Relaxed surfaces of AsTe3La3 (R3c)

Miller indices refer to the conventional cell with roughly a = 13.5 Å, c = 8.2 Å. A slab's termination, or an adsorbate's site, needn't be the most stable one. Unless it was free, the lattice is the bulk crystal's, which may come from another functional.

A (11-20) slab (4 As, 12 La and 12 Te atoms), relaxed in r2SCAN+rVV10:
28
Lattice="8.1321 0 0 2.7107 7.8381 0 0 0 29.2608" pbc="T T F"
Te 4.412 7.639 7.795
Te 8.714 5.089 8.89
La 4.64 0.147 9.067
La 8.701 1.937 9.781
Te 5.53 3.215 9.913
La 3.445 5.753 10.33
As 6.892 0.028 11.287
As 5.571 7.801 11.354
La 7.471 5.419 12.071
Te 1.853 3.355 12.297
La 4.789 1.831 12.78
La 0.733 0.417 13.646
Te 4.552 5.24 13.605
Te 7.242 3.086 14.641
Te 8.598 7.005 14.62
La 2.088 4.336 15.615
Te 3.196 1.321 15.656
La 6.144 5.75 16.481
Te 3.208 7.274 16.964
La 6.116 1.5 17.19
As 4.216 3.882 17.907
As 8.248 3.947 17.973
La 2.089 1.834 18.931
Te 6.886 7.134 19.348
La 10.057 5.856 19.479
La 5.996 4.066 20.194
Te 7.359 1.169 20.371
Te 3.057 3.72 21.466

A (31-42) slab (10 As, 30 La and 30 Te atoms), relaxed in r2SCAN+rVV10 with the first 32 atoms held:
70
Lattice="8.2936 0 0 2.9778 20.5079 0 0 0 29.8832" pbc="T T F"
La 9.325 12.587 12.13
La 6.236 9.144 12.249
As 1.897 0.382 12.501
As 3.386 10.636 12.501
La 5.156 17.693 12.837
Te 6.027 2.377 12.908
Te 3.326 4.743 13.151
La 4.907 13.081 13.596
Te 7.633 19.193 14.205
Te 7.516 11.285 14.432
La 9.303 16.334 14.375
La 7.836 0.255 14.483
Te 4.48 7.835 14.586
Te 8.627 7.865 14.552
La 6.507 5.213 14.674
La 3.418 1.77 14.793
As 0.568 3.262 15.045
As 2.057 13.516 15.045
La 2.338 10.319 15.381
Te 6.187 15.512 15.452
Te 3.486 17.877 15.695
La 2.089 5.707 16.14
Te 4.815 11.819 16.749
La 6.485 8.96 16.919
Te 4.698 3.912 16.975
La 7.996 13.389 17.027
Te 1.662 0.461 17.13
Te 5.809 0.491 17.096
La 6.667 18.347 17.218
La 3.578 14.904 17.337
As 7.533 6.142 17.589
As 9.022 16.396 17.589
Te 3.128 17.426 7.95
Te 2.089 13.494 9.046
Te 7.076 1.883 9.404
Te 2.957 2.354 9.422
La 4.903 15.216 9.53
La 3.475 10.493 9.561
La 3.99 20.054 9.578
La 9.159 16.543 9.878
As 6.397 18.054 10
As 4.477 7.667 10.12
Te 8.809 9.735 10.339
La 5.065 4.613 10.413
Te 6.006 12.215 10.489
La 4.707 0.109 11.026
Te 7.656 5.966 11.588
La 0.788 3.089 11.767
Te 10.351 18.754 11.833
La 2.285 7.675 12.012
Te 7.245 15.182 12.066
Te 3.107 15.275 12.111
La 7.895 3.099 17.93
Te 3.334 8.1 17.975
Te 9.021 10.476 18.114
La 10.532 18.809 18.573
La 4.056 1.506 19.41
La 5.148 5.957 19.494
Te 4.723 17.086 19.524
Te 2.117 4.452 19.62
La 3.796 10.84 19.703
La 9.035 7.467 19.813
Te 5.925 13.439 19.93
Te 10.035 13.604 19.898
As 7.933 19.113 20.042
As 6.297 8.88 20.123
La 7.765 16.18 20.23
Te 6.292 3.247 20.744
La 7.971 11.232 20.907
Te 2.05 9.45 21.977

A (02-21) slab (6 As, 18 La and 18 Te atoms), relaxed in r2SCAN+rVV10 with the first 16 atoms held:
42
Lattice="9.5303 0 0 -0.1392 9.5293 0 0 0 29.9638" pbc="T T F"
Te 1.53 3.001 12.584
Te 2.876 6.338 12.616
La 1.973 9.436 13.174
As 8.541 8.667 13.531
Te 5.329 0.604 13.571
La 5.817 7.04 14.116
La 8.269 2.094 14.295
Te 5.291 3.92 14.966
Te 8.608 5.316 14.998
La 2.189 4.457 15.556
As 1.463 1.484 15.913
Te 2.839 7.684 15.953
La 9.267 8.266 16.498
La 4.425 1.116 16.677
Te 6.156 7.695 17.348
Te 7.642 1.502 17.38
Te 5.856 7.932 7.84
La 6.648 5.077 8.645
Te 0.373 5.297 8.647
As 3.917 4.117 9.009
La 3.179 6.993 9.45
La 1.447 2.426 9.487
Te 0.437 8.799 10.15
Te 3.926 0.609 10.293
La 6.811 9.145 10.719
Te 7.776 2.799 10.95
As 6.27 6.266 11.329
La 4.711 3.514 11.735
La 9.229 5.929 11.813
La 6.777 4.623 17.743
As 3.817 3.845 18.265
Te 0.414 5.211 18.286
La 1.16 2.148 18.92
La 3.274 6.775 19.215
Te 0.386 8.556 19.923
Te 3.941 0.525 20.007
La 6.831 9.162 20.001
As 6.113 6.234 20.581
La 4.845 3.568 20.988
Te 7.961 2.609 21.076
La 8.921 5.627 21.181
Te 2.344 5.069 21.983

A (01-12) slab (6 As, 18 La and 18 Te atoms), relaxed in r2SCAN+rVV10 with the first 18 atoms held:
42
Lattice="8.2936 0 0 0 13.576 0 0 0 27.0245" pbc="T T F"
Te 5.984 9.188 11.519
Te 1.837 11.176 11.519
As 7.373 0 11.663
As 3.226 6.788 11.663
La 0.871 8.358 12.88
La 5.018 12.006 12.88
La 6.325 2.368 13.332
La 2.178 4.42 13.332
Te 3.21 1.017 13.428
Te 7.356 5.771 13.428
La 4.747 7.586 14.22
La 0.601 12.778 14.22
Te 2.991 10.204 14.786
Te 7.138 10.16 14.786
Te 0.508 2.4 15.362
Te 4.655 4.388 15.362
As 6.044 0 15.505
As 1.897 6.788 15.505
As 4.591 6.965 8.086
As 0.445 13.399 8.086
La 6.565 1.297 9.154
La 2.418 5.491 9.154
Te 0.451 8.003 9.204
Te 4.598 12.361 9.204
La 3.497 9.19 9.517
La 7.643 11.174 9.517
La 2 0.657 10.343
La 6.147 6.131 10.343
Te 4.353 3.272 10.582
Te 0.207 3.516 10.582
La 3.6 1.71 16.691
La 7.747 5.078 16.691
La 0.789 9.507 17.287
La 4.936 10.857 17.287
Te 6.199 7.722 17.355
Te 2.052 12.642 17.355
La 7.674 0.848 17.987
La 3.527 5.94 17.987
Te 5.711 3.249 18.667
Te 1.564 3.539 18.667
Te 3.052 8.839 19.209
Te 7.198 11.525 19.209

A (11-23) slab (10 As, 30 La and 30 Te atoms), relaxed in r2SCAN+rVV10 with the first 32 atoms held:
70
Lattice="8.2936 0 0 -2.8178 20.7234 0 0 0 29.7894" pbc="T T F"
Te 7.313 4.558 12.269
Te 5.867 14.944 12.26
La 0.689 16.29 12.416
La 3.258 13.013 12.702
Te 1.502 10.336 12.773
Te 5.649 10.38 12.782
La 4.836 18.306 12.797
As 4.555 6.889 12.855
La 6.347 1.536 13.083
Te 1.721 19.616 13.142
La 2.2 5.121 13.76
As 0.408 13.56 14.113
La 1.929 0.529 14.257
Te 3.166 15.944 14.417
Te 0.392 7.561 14.778
Te -0.981 17.898 14.786
La 3.507 8.907 14.934
La 6.076 5.63 15.22
Te 0.173 2.997 15.299
Te 4.32 2.953 15.291
La -0.64 10.923 15.314
As 4.555 20.23 15.372
La -1.947 14.876 15.6
Te 4.539 12.233 15.659
La 2.2 18.462 16.277
As 3.226 6.177 16.631
La 1.929 13.87 16.775
Te 5.984 8.561 16.935
Te 3.21 0.178 17.295
Te 1.837 10.515 17.303
La 6.325 1.524 17.451
La -2.217 18.971 17.737
As 1.696 1.038 8.18
La 5.014 20.102 9.026
As 5.908 7.461 9.354
Te 5.906 1.887 9.511
Te 4.889 12.138 9.584
La 4.234 15.225 9.562
La 0.67 3.001 9.952
Te 2.731 17.966 10.003
Te -1.416 17.678 10.05
La 0.443 20.486 10.21
La 4.781 5.017 10.343
Te 1.805 6.279 10.3
As 1.67 14.213 10.538
La 3.825 8.925 10.575
La -0.609 12.521 11.345
As 0.392 0.246 11.738
La -0.823 7.748 11.73
Te 3.145 2.613 11.935
Te 0.16 16.334 17.712
La 2.161 3.363 17.751
Te 4.282 16.284 17.798
As -0.914 12.774 17.979
La 0.759 7.629 18.085
Te 7.498 4.905 18.296
La 4.91 10.917 18.749
La 4.882 6.537 19.208
As 2.984 19.402 19.165
Te 0.48 1.135 19.488
La -1.837 14.949 19.84
Te 4.411 3.227 19.953
Te 3.461 13.466 19.982
La 0.781 11.48 20.213
La 2.046 16.681 20.201
La 3.461 0.124 20.339
Te 2.903 8.723 20.353
Te 7.041 9.049 20.416
Te -0.847 18.084 20.819
Te 0.289 14.173 21.872

A (21-31) slab (6 As, 18 La and 18 Te atoms), relaxed in r2SCAN+rVV10 with the first 14 atoms held:
42
Lattice="8.2936 0 0 0.1599 13.3782 0 0 0 28.3542" pbc="T T F"
Te 3.326 6.566 12.722
Te 7.516 13.233 12.735
As 1.897 2.161 12.913
Te 6.027 4.198 12.933
Te 0.333 9.897 13.504
Te 4.48 9.874 13.543
La 2.338 12.464 13.851
La 6.507 7.317 14.128
Te 4.655 0.819 14.908
La 7.836 2.413 14.883
La 3.418 3.96 14.899
As 0.568 5.472 14.863
La 2.089 8.081 15.473
La 6.485 11.423 15.619
La 3.72 11.377 8.26
Te 6.175 13.212 8.835
Te 0.695 10.935 8.856
As 4.547 8.801 9.217
Te 7.125 3.341 9.546
Te 2.918 3.479 9.472
La 5.104 5.822 10.09
La 0.684 0.736 10.17
Te 7.701 7.476 10.941
La 6.401 10.595 10.904
As 3.325 12.287 11.044
La 2.327 9.244 11.076
La 4.726 1.537 11.324
La 0.836 4.678 11.674
Te 0.713 13.161 16.515
Te 4.73 6.456 16.664
Te 3.305 10.848 16.737
As 7.471 8.75 16.823
La 7.937 5.738 17.595
Te 1.701 3.139 17.696
Te 5.892 3.069 17.755
La 3.682 0.464 17.981
La 5.011 9.098 18.542
La 0.72 10.582 18.694
As 6.261 11.959 18.798
Te 2.04 7.686 19.033
La 7.851 1.046 19.128
Te 2.093 12.862 20.489

A (32-51) slab (10 As, 30 La and 30 Te atoms), relaxed in r2SCAN+rVV10 with the first 31 atoms held:
70
Lattice="8.2936 0 0 -2.498 20.3775 0 0 0 30.3839" pbc="T T F"
Te 7.356 1.574 12.323
La 6.507 9.165 12.262
La 6.485 13.481 12.94
As 0.568 7.495 13.337
La 2.089 10.172 13.436
La 2.178 1.033 13.566
Te 0.668 15.405 13.587
La 3.418 6.017 13.662
Te 5.969 18.825 13.716
Te 1.822 18.81 13.759
La -0.458 4.496 13.942
Te 3.37 13.121 14.246
Te 4.655 2.937 14.272
As -0.761 11.118 14.617
La 3.849 16.412 14.823
Te 4.698 8.821 14.884
La 6.325 0.35 15.5
As 6.204 14.742 15.897
La -0.569 17.419 15.996
Te 0.508 2.275 16.147
La -0.48 8.28 16.126
La 0.76 13.264 16.222
Te 1.662 5.679 16.319
Te 5.809 5.694 16.276
La 5.178 11.743 16.502
Te 1.997 10.183 16.832
Te 0.712 20.368 16.807
As 4.875 18.365 17.177
La 3.689 3.281 17.383
Te 2.041 16.067 17.444
La 3.667 7.596 18.06
La 1.124 19.323 8.302
Te 2.469 4.008 8.433
Te 6.038 1.046 8.535
Te -1.939 18.876 8.893
La 0.743 1.717 9.709
As 1.927 16.971 9.701
La 1.124 6.072 10.495
La 4.563 2.935 10.753
As 3.177 0.251 10.878
Te 0.314 11.707 11.116
La 3.768 19.023 11.063
Te 3.42 8.101 11.173
Te 4.534 11.616 11.181
La 2.474 14.094 11.169
Te 6.281 5.715 11.358
La -0.317 17.692 11.447
Te 5.026 15.982 11.633
As 1.903 3.823 12.156
As 6.069 1.667 18.379
La 7.689 4.274 18.452
La 5.272 15.582 18.543
Te 6.204 9.455 18.605
La 0.416 0.039 18.912
La 2.381 18.911 18.965
Te -0.97 12.971 19.105
Te 3.224 12.913 19.188
Te 0.526 7.233 19.27
Te -0.619 17.611 19.531
As 4.704 5.209 19.715
La 1.03 10.431 19.923
Te 2.111 2.638 20.201
La 5.2 11.214 20.924
La 5.33 2.439 21.043
As 3.466 8.7 21.077
La 6.23 7.349 21.21
La 2.279 5.822 21.345
Te 4.082 19.916 21.433
Te 7.62 4.565 22.054
Te -0.716 9.929 22.555

A (32-51) slab (14 As, 42 La and 42 Te atoms), relaxed in r2SCAN+rVV10 with the first 31 atoms held:
98
Lattice="8.2936 0 0 -2.498 20.3775 0 0 0 35.5042" pbc="T T F"
La 3.849 16.412 14.823
Te 4.698 8.821 14.884
La 6.325 0.35 15.5
As 6.204 14.742 15.897
La -0.569 17.419 15.996
Te 0.508 2.275 16.147
La -0.48 8.28 16.126
La 0.76 13.264 16.222
Te 1.662 5.679 16.319
Te 5.809 5.694 16.276
La 5.178 11.743 16.502
Te 1.997 10.183 16.832
Te 0.712 20.368 16.807
As 4.875 18.365 17.177
La 3.689 3.281 17.383
Te 2.041 16.067 17.444
La 3.667 7.596 18.06
As 6.044 1.611 18.457
La 7.565 4.288 18.556
Te 6.144 9.521 18.707
La 5.156 15.526 18.686
La 0.601 0.133 18.782
Te 3.151 12.94 18.837
Te -0.996 12.925 18.879
La 2.52 18.989 19.063
Te 0.552 7.237 19.367
Te -0.661 17.43 19.392
As 4.715 5.234 19.737
La 1.031 10.527 19.943
Te 1.881 2.936 20.004
La 1.009 14.843 20.621
La 1.071 19.336 8.349
Te 2.392 3.964 8.465
Te 6 1.026 8.569
Te -1.977 18.865 8.939
As 1.885 16.966 9.731
La 0.675 1.706 9.802
La 1.085 6.059 10.531
La 4.501 2.908 10.771
As 3.122 0.237 10.935
Te 0.244 11.73 11.02
Te 3.412 8.068 11.105
Te 4.467 11.619 11.119
La 3.753 18.979 11.076
La 2.447 14.141 11.162
Te 6.226 5.693 11.322
La -0.351 17.687 11.503
Te 5.033 15.945 11.683
As 1.873 3.812 12.202
La 6.372 9.207 12.201
Te 7.248 1.512 12.409
La 6.454 13.342 12.979
La 2.058 10.193 13.209
As 0.495 7.5 13.332
La 2.154 1.038 13.641
Te 0.668 15.363 13.568
La 3.494 6.034 13.676
Te 1.853 18.814 13.773
Te 5.926 18.827 13.788
La -0.51 4.518 13.893
Te 4.64 2.95 14.295
Te 3.353 13.101 14.278
As -0.776 11.075 14.671
La 5.043 2.405 21.146
As 3.413 8.851 21.089
La 4.983 11.564 21.119
Te 3.492 16.751 21.307
La 6.199 7.393 21.449
Te 4.652 20.136 21.42
Te 0.53 20.172 21.42
La 2.338 5.92 21.685
Te 6.13 14.516 21.916
Te 7.507 4.35 22.003
As 1.991 12.462 22.296
La -1.665 17.727 22.491
Te -0.704 10.115 22.603
La 0.907 1.713 23.036
As 0.73 16.145 23.489
La 2.373 18.754 23.591
Te 3.425 3.576 23.681
La 2.463 9.72 23.7
La 3.359 14.516 24.031
La -0.457 13.035 24.071
Te 6.03 1.347 24.326
Te 4.52 7.085 24.292
Te 0.423 7.024 24.375
Te 4.869 11.731 24.63
As -0.615 19.691 24.783
La 6.539 4.509 25.078
Te 5.081 17.11 25.323
La 2.416 5.293 26.055
La -0.003 16.935 26.149
As 0.675 2.798 26.15
La 3.423 1.443 26.265
La 5.273 20.332 26.409
Te 1.237 14.024 26.547
Te 2.309 19.05 27.136
Te 4.777 3.977 27.686

A (10-10) slab (6 As, 18 La and 18 Te atoms), relaxed in r2SCAN+rVV10 with the first 18 atoms held:
42
Lattice="8.1321 0 0 0 13.576 0 0 0 27.3971" pbc="T T F"
Te 4.49 1.017 11.739
Te 0.424 12.559 11.739
Te 1.779 3.372 11.976
Te 5.845 10.204 11.976
La 7.447 1.57 13.269
La 3.381 12.006 13.269
La 0.67 5.99 13.451
La 4.736 7.586 13.451
Te 5.845 4.388 13.737
Te 1.779 9.188 13.737
La 3.381 2.368 14.652
La 7.447 11.208 14.652
As 1.461 0 15.097
As 5.527 0 15.097
Te 3.135 5.771 15.658
Te 7.201 7.805 15.658
Te 0.424 3.416 15.896
Te 4.49 10.16 15.896
Te 2.015 7.804 7.825
Te 3.316 3.315 8.122
Te 7.022 10.239 8.063
La 1.059 5.272 9.347
Te 7.26 2.252 9.439
La 4.678 8.47 9.369
Te 3.138 11.436 9.56
La 2.009 1.001 9.71
La 6.078 12.637 9.708
La 0.7 9.172 10.503
La 4.88 4.301 10.723
As 6.901 6.69 10.876
As 2.911 6.715 11.273
La 1.974 8.382 17.105
La 6.068 5.283 17.182
La 7.288 0.595 17.314
La 3.448 12.791 17.303
Te 0.623 11.211 17.784
Te 4.443 2.436 17.872
La 2.197 4.888 18.564
La 6.191 9.102 18.551
As 0.034 6.728 18.823
As 4.139 7.032 18.809
Te 5.591 12.268 19.451
